Relaxed point defects in La4Y2O6P3Cu3 (Cmc21)

Each is one defect in a periodic cell, named by the atoms that it adds and removes. Nearby atoms may have rearranged, and its site needn't be the most stable one. Unless it was free, the lattice is the bulk crystal's, which may come from another functional.

One interstitial O atom (Cu48La64O97P48Y32, charge -2), relaxed in r2SCAN:
289
Lattice="-11.9414 13.7883 0 11.9414 13.7883 0 -11.9414 0 -14.8835" pbc="T T T"
O -17.91 17.275 -14.658
O -11.966 4.709 -13.851
O -17.912 8.154 -13.852
O -11.916 18.497 -13.851
O -8.231 4.614 -13.782
O -14.025 7.988 -13.847
O -9.87 8.022 -13.845
O -5.971 8.219 -13.834
O -20.017 11.41 -13.844
O -15.808 11.41 -13.844
O -8.055 11.455 -13.838
O -3.887 11.455 -13.838
O -11.935 11.605 -13.846
O -17.914 14.802 -13.812
O -21.817 14.872 -13.815
O -14.006 14.87 -13.815
O -9.854 14.886 -13.841
O -2.088 14.886 -13.841
O -5.971 15.054 -13.849
O -8.054 18.331 -13.849
O -3.888 18.331 -13.849
O -15.651 18.403 -13.782
O -14.013 21.81 -13.844
O -9.858 21.776 -13.847
O -11.948 25.393 -13.845
Y -19.73 16.177 -13.438
Y -16.097 16.178 -13.439
La -11.912 2.305 -13.255
La -5.97 5.619 -13.341
Y -13.935 5.744 -13.335
Y -10.013 5.789 -13.328
Y -15.916 9.184 -13.335
La -11.943 9.209 -13.26
Y -7.955 9.197 -13.331
Y -3.986 9.198 -13.331
La -17.913 12.567 -13.26
Y -9.954 12.648 -13.328
La -5.971 12.647 -13.255
Y -1.987 12.647 -13.327
Y -13.936 12.651 -13.33
La -11.971 16.092 -13.256
Y -7.963 16.088 -13.33
Y -3.978 16.088 -13.33
Y -9.947 19.532 -13.335
La -5.971 19.537 -13.261
Y -13.868 19.577 -13.327
La -11.94 22.997 -13.259
Y -7.967 22.972 -13.335
Y -9.948 26.44 -13.33
Cu -9.912 1.151 -11.248
Cu -11.946 4.613 -11.171
Cu -7.986 4.59 -11.233
Cu -13.945 8.035 -11.198
Cu -9.936 8.043 -11.194
Cu -5.971 8.051 -11.231
Cu -15.907 11.47 -11.185
Cu -11.943 11.511 -11.182
Cu -7.974 11.488 -11.2
Cu -3.967 11.488 -11.2
Cu 0.003 11.511 -11.182
Cu -17.913 14.934 -11.204
Cu -13.971 14.939 -11.249
Cu -9.943 14.934 -11.204
Cu -1.997 14.933 -11.204
Cu -5.97 14.954 -11.183
Cu -15.897 18.379 -11.233
Cu -11.937 18.401 -11.171
Cu -7.972 18.375 -11.2
Cu -3.969 18.375 -11.199
Cu -13.946 21.832 -11.195
Cu -9.937 21.823 -11.198
Cu -5.971 21.834 -11.181
Cu -7.974 25.258 -11.184
P -5.971 3.434 -11.095
P -11.945 6.894 -11.102
P -7.963 6.9 -11.09
P -3.98 6.9 -11.091
P -13.934 10.341 -11.093
P -5.971 10.34 -11.092
P -9.948 10.352 -11.095
P -1.994 10.352 -11.095
P -19.904 13.777 -11.067
P -15.922 13.777 -11.068
P -11.948 13.788 -11.1
P -7.968 13.798 -11.099
P -3.974 13.797 -11.099
P 0.007 13.789 -11.1
P -9.944 17.24 -11.099
P -5.97 17.231 -11.105
P -1.998 17.24 -11.098
P -11.938 20.682 -11.102
P -7.967 20.682 -11.106
P -3.975 20.683 -11.107
P -9.949 24.129 -11.093
P -5.971 24.104 -11.082
P -9.956 3.451 -11.049
P -13.928 17.239 -11.048
La -7.981 2.309 -8.895
La -5.971 5.735 -8.895
La -9.93 5.751 -8.883
La -11.943 9.176 -8.874
La -7.973 9.2 -8.884
La -3.968 9.2 -8.884
La 0.003 9.177 -8.874
La -17.911 12.632 -8.884
La -5.97 12.622 -8.874
La -13.955 12.657 -8.884
La -9.94 12.652 -8.876
La -2.001 12.652 -8.875
La 2.014 12.657 -8.883
La -15.904 16.096 -8.895
La -11.948 16.069 -8.879
La -7.977 16.096 -8.871
La -3.965 16.095 -8.869
La 0.008 16.071 -8.878
La -13.953 19.539 -8.883
La -9.935 19.54 -8.874
La -5.971 19.511 -8.871
La -2.007 19.541 -8.874
La -7.974 22.988 -8.871
La -3.967 22.987 -8.871
O -5.971 1.157 -8.186
O -7.956 4.601 -8.159
O -3.987 4.601 -8.16
O -5.97 8.049 -8.184
O -9.953 8.05 -8.16
O -1.987 8.05 -8.16
O -15.923 11.483 -8.157
O -11.943 11.491 -8.188
O -7.964 11.495 -8.161
O -3.977 11.495 -8.161
O 0.002 11.491 -8.187
O -13.929 14.937 -8.152
O -9.948 14.938 -8.157
O -5.971 14.937 -8.186
O -1.992 14.938 -8.157
O 1.988 14.937 -8.151
O -11.936 18.387 -8.184
O -7.96 18.385 -8.159
O -3.981 18.385 -8.159
O -0.006 18.389 -8.184
O -9.95 21.83 -8.158
O -5.971 21.823 -8.184
O -1.99 21.83 -8.158
O -7.959 25.272 -8.157
O -3.885 2.36 -6.404
O -5.971 5.641 -6.408
O -9.854 5.806 -6.404
O -2.088 5.806 -6.405
O -11.945 9.082 -6.408
O 0.004 9.083 -6.407
O -8.056 9.251 -6.405
O -3.885 9.251 -6.405
O -5.97 12.528 -6.419
O -14.034 12.697 -6.404
O -9.861 12.696 -6.405
O -2.08 12.696 -6.404
O 2.093 12.698 -6.404
O -11.942 15.979 -6.407
O 0 15.98 -6.407
O -8.053 16.146 -6.413
O -3.887 16.146 -6.413
O 3.885 16.148 -6.403
O -5.971 19.419 -6.419
O -9.857 19.588 -6.415
O -2.085 19.589 -6.414
O -8.057 23.037 -6.403
O -3.883 23.037 -6.404
O -5.971 26.332 -6.413
Y -7.959 4.603 -5.898
Y -3.982 4.602 -5.899
Y -9.953 8.048 -5.894
Y -1.987 8.048 -5.895
Y 1.995 8.037 -5.886
Y -7.958 11.499 -5.891
Y -3.983 11.499 -5.891
Y 3.987 11.493 -5.894
Y -13.931 14.943 -5.892
Y -9.946 14.946 -5.886
Y -1.995 14.946 -5.885
Y 1.99 14.943 -5.892
Y -7.959 18.388 -5.879
Y -3.982 18.388 -5.878
Y -1.995 21.825 -5.886
Y -3.987 25.281 -5.894
La -5.97 8.045 -5.82
La -11.946 11.49 -5.82
La 0.006 11.491 -5.819
La -5.971 14.937 -5.806
La 5.971 14.946 -5.826
La -11.935 18.384 -5.814
La -0.008 18.385 -5.815
La -5.97 21.819 -5.808
Cu -3.967 2.315 -3.765
Cu -2 5.757 -3.763
Cu -7.974 9.204 -3.764
Cu -3.966 9.204 -3.764
Cu 3.969 9.209 -3.772
Cu -9.943 12.648 -3.77
Cu -1.998 12.648 -3.77
Cu 5.97 12.643 -3.75
Cu -13.951 12.651 -3.768
Cu 2.011 12.651 -3.768
Cu -11.941 16.076 -3.752
Cu 0.001 16.076 -3.752
Cu 3.968 16.103 -3.765
Cu 2.001 19.545 -3.764
Cu -3.968 22.997 -3.772
P -1.995 3.449 -3.662
Cu -5.97 5.736 -3.748
P -7.966 6.895 -3.662
P -3.974 6.895 -3.663
P 0.004 6.902 -3.667
Cu 0.005 9.179 -3.748
P -9.949 10.339 -3.668
P -1.991 10.339 -3.668
P 1.998 10.344 -3.665
P -5.97 10.352 -3.671
P 5.971 10.371 -3.689
Cu -5.971 12.635 -3.721
P -11.952 13.795 -3.678
P -7.967 13.788 -3.676
P -3.973 13.787 -3.676
P 0.012 13.795 -3.677
P 3.977 13.797 -3.659
P 7.965 13.796 -3.66
Cu -7.971 16.097 -3.735
Cu -3.969 16.096 -3.734
P -9.939 17.235 -3.669
P -5.97 17.249 -3.671
P -2.001 17.235 -3.669
P 1.996 17.237 -3.662
P 5.971 17.247 -3.662
Cu -9.929 19.537 -3.732
Cu -5.97 19.527 -3.71
Cu -2.012 19.537 -3.732
P -7.966 20.682 -3.678
P -3.974 20.682 -3.678
P -0.003 20.69 -3.667
Cu -0.004 22.968 -3.748
P -1.996 24.132 -3.664
La -2.009 1.149 -1.432
La -3.962 4.593 -1.44
La 0.018 4.618 -1.436
La -2.004 8.038 -1.439
La 2.016 8.03 -1.437
La -5.97 8.066 -1.439
La -7.974 11.489 -1.438
La -3.969 11.49 -1.438
La 0.004 11.502 -1.435
La 3.957 11.5 -1.435
La 7.985 11.501 -1.434
La -9.983 14.902 -1.437
La -1.957 14.901 -1.437
La 2.009 14.938 -1.432
La -5.971 15.041 -1.356
La 5.971 14.962 -1.434
La -0.017 18.407 -1.435
La 3.963 18.381 -1.44
La -2.015 21.817 -1.437
La 2.004 21.826 -1.439
La -5.97 21.932 -1.438
La -0.003 25.289 -1.435
La -7.872 18.332 -1.325
La -4.067 18.331 -1.325
O -0.005 9.197 -0.751
O -5.972 12.601 -0.776
O -8.097 15.998 -0.775
O -3.844 15.997 -0.776
O -5.969 19.754 -0.812
O 0.005 22.984 -0.75
O -0.024 2.309 -0.744
O -1.994 5.751 -0.724
O 1.974 5.766 -0.734
O -7.959 9.185 -0.724
O -3.982 9.185 -0.724
O 3.956 9.23 -0.717
O -9.961 12.616 -0.717
O -1.981 12.614 -0.718
O 1.985 12.649 -0.719
O 5.97 12.647 -0.748
O 9.957 12.649 -0.718
O 0.024 16.097 -0.745
O 3.983 16.092 -0.718
O 7.959 16.092 -0.717
O 1.995 19.539 -0.725
O 5.971 19.538 -0.749
O -1.973 19.555 -0.734
O -3.954 23.019 -0.717
